Relaxed structures: Fm-3m Ba2MgWO6(110) on P-4m2 AlGaAs2(112) [zincblende (110)]

1 cell of Ba2MgWO6(110) on 1 of AlGaAs2(112), with [1-10] along [1-10]; the film is strained by −0.9% and −1.0% in the plane and +0.7% along its normal. The learned potential PET-MAD placed the film on the substrate, for up to three pairs of terminations. DFT then relaxed up to 6 Å on each side of the interface, with the rest of the substrate held and the rest of the film rigid, and the same atoms of each slab alone.

The interface (11 Al, 22 As, 14 Ba, 11 Ga, 7 Mg, 42 O and 7 W atoms), relaxed in r2SCAN+rVV10:
114
Lattice="5.6511 0 0 0 8.0066 0 0 0 56" pbc="T T F"
As 4.044 1.961 6.978
As 4.072 5.956 6.987
Ga 5.232 3.949 7.663
Al 5.232 7.971 7.652
Ga 2.84 1.949 9.136
Al 2.84 5.964 9.111
As 1.424 3.96 9.236
As 1.417 7.957 9.222
As 4.22 1.963 11.204
Al 5.641 3.962 11.232
As 4.205 5.951 11.184
Ga 5.63 7.954 11.23
Al 2.825 1.95 13.212
As 1.413 3.95 13.21
Ga 2.825 5.953 13.212
As 1.413 7.957 13.214
As 4.238 1.955 15.212
Ga 0 3.959 15.214
As 4.238 5.963 15.216
Al 0 7.962 15.214
Ga 2.825 1.965 17.216
As 1.413 3.969 17.218
Al 2.825 5.968 17.216
As 1.413 7.968 17.213
As 4.238 1.974 19.219
Al 0 3.974 19.217
As 4.238 5.973 19.215
Ga 0 7.977 19.217
Al 2.825 1.98 21.219
As 1.413 3.979 21.217
Ga 2.825 5.983 21.219
As 1.413 7.987 21.221
As 4.239 1.995 23.22
As 4.229 5.958 23.228
Al 5.62 7.976 23.176
Ga 0.032 3.98 23.261
As 1.496 7.975 25.096
Ga 2.823 2.022 25.224
Al 2.834 5.929 25.251
As 1.36 3.976 25.359
Ga 5.333 7.987 26.62
As 4.096 1.886 27.304
Al 5.442 3.962 27.323
As 4.124 6.06 27.306
O 0.388 3.963 29.02
O 3.126 3.969 29.352
W 1.691 3.966 30.398
O 1.618 1.996 30.516
Ba 4.487 2.045 30.515
O 1.616 5.938 30.516
Ba 4.487 5.889 30.517
Mg 1.657 7.97 30.748
O 0.225 3.966 31.821
O 2.935 3.966 31.941
O 0.152 7.97 31.993
O 3.162 7.97 31.965
O 4.459 1.877 33.4
Ba 1.629 2.032 33.353
Mg 4.456 3.966 33.356
Ba 1.629 5.901 33.353
O 4.459 6.056 33.4
W 4.465 7.97 33.407
O 0.171 7.97 34.744
O 3.091 7.97 34.73
O 0.275 3.967 34.889
O 2.993 3.967 34.889
Ba 4.459 1.961 36.261
O 1.633 2.054 36.259
W 1.634 3.967 36.26
O 1.635 5.879 36.261
Ba 4.46 5.972 36.26
Mg 1.634 7.97 36.26
O 0.275 3.966 37.632
O 2.993 3.966 37.632
O 0.167 7.97 37.763
O 3.1 7.97 37.763
O 4.46 1.876 39.136
Ba 1.634 1.969 39.134
Mg 4.46 3.966 39.135
Ba 1.634 5.964 39.135
O 4.459 6.058 39.133
W 4.46 7.97 39.135
O 0.167 7.969 40.506
O 3.101 7.97 40.506
O 0.275 3.967 40.637
O 2.993 3.967 40.637
Ba 4.459 1.961 42.009
O 1.633 2.054 42.008
W 1.634 3.967 42.008
O 1.635 5.879 42.01
Ba 4.46 5.972 42.008
Mg 1.634 7.97 42.009
O 0.275 3.966 43.38
O 2.993 3.966 43.38
O 0.167 7.97 43.511
O 3.1 7.97 43.511
O 4.459 1.877 44.874
Ba 1.635 2.044 44.912
Mg 4.459 3.967 44.904
Ba 1.635 5.889 44.911
O 4.458 6.056 44.87
W 4.46 7.971 44.851
O 0.115 7.968 46.282
O 3.15 7.968 46.281
O 0.277 3.968 46.377
O 2.991 3.967 46.376
Mg 1.633 7.971 47.456
Ba 4.458 2.126 47.748
Ba 4.46 5.809 47.747
O 1.632 1.962 47.795
O 1.632 5.971 47.798
W 1.633 3.968 47.931
O 0.226 3.966 49.037
O 3.04 3.967 49.037

The strained slab of Fm-3m Ba2MgWO6(110) alone (14 Ba, 7 Mg, 42 O and 7 W atoms), relaxed in r2SCAN+rVV10:
70
Lattice="5.6511 0 0 0 8.0066 0 0 0 33.6" pbc="T T F"
O 0.249 3.966 6.882
O 3.057 3.965 6.883
W 1.653 3.966 7.986
O 1.653 1.962 8.136
O 1.653 5.969 8.136
Ba 4.479 2.114 8.191
Ba 4.479 5.817 8.192
Mg 1.653 7.969 8.479
O 0.294 3.966 9.553
O 3.013 3.966 9.553
O 0.137 7.968 9.643
O 3.171 7.969 9.643
Ba 1.653 2.054 11.01
Mg 4.479 3.965 11.027
Ba 1.653 5.877 11.01
O 4.479 1.877 11.056
O 4.479 6.053 11.056
W 4.479 7.968 11.078
O 0.193 7.968 12.402
O 3.114 7.968 12.401
O 0.294 3.965 12.558
O 3.012 3.965 12.558
Ba 4.479 1.96 13.93
O 1.653 2.053 13.928
W 1.653 3.965 13.929
O 1.654 5.877 13.93
Ba 4.479 5.97 13.929
Mg 1.653 7.968 13.929
O 0.294 3.965 15.301
O 3.012 3.964 15.301
O 0.187 7.968 15.432
O 3.12 7.969 15.432
O 4.48 1.874 16.805
Ba 1.654 1.967 16.803
Mg 4.479 3.965 16.803
Ba 1.653 5.963 16.804
O 4.478 6.056 16.802
W 4.479 7.968 16.803
O 0.187 7.968 18.175
O 3.12 7.968 18.175
O 0.294 3.965 18.306
O 3.012 3.965 18.306
Ba 4.479 1.96 19.678
O 1.653 2.053 19.676
W 1.653 3.965 19.677
O 1.654 5.877 19.678
Ba 4.479 5.97 19.677
Mg 1.653 7.968 19.677
O 0.294 3.965 21.049
O 3.012 3.964 21.049
O 0.187 7.968 21.18
O 3.12 7.969 21.18
O 4.479 1.876 22.543
O 4.477 6.054 22.54
W 4.479 7.969 22.52
Ba 1.654 2.043 22.581
Mg 4.479 3.965 22.573
Ba 1.654 5.887 22.58
O 3.17 7.967 23.95
O 0.296 3.966 24.046
O 3.01 3.965 24.045
O 0.135 7.966 23.951
Mg 1.652 7.969 25.125
Ba 4.478 2.125 25.417
Ba 4.48 5.807 25.416
O 1.651 1.96 25.464
O 1.651 5.969 25.467
W 1.652 3.967 25.6
O 0.245 3.965 26.706
O 3.059 3.966 26.706
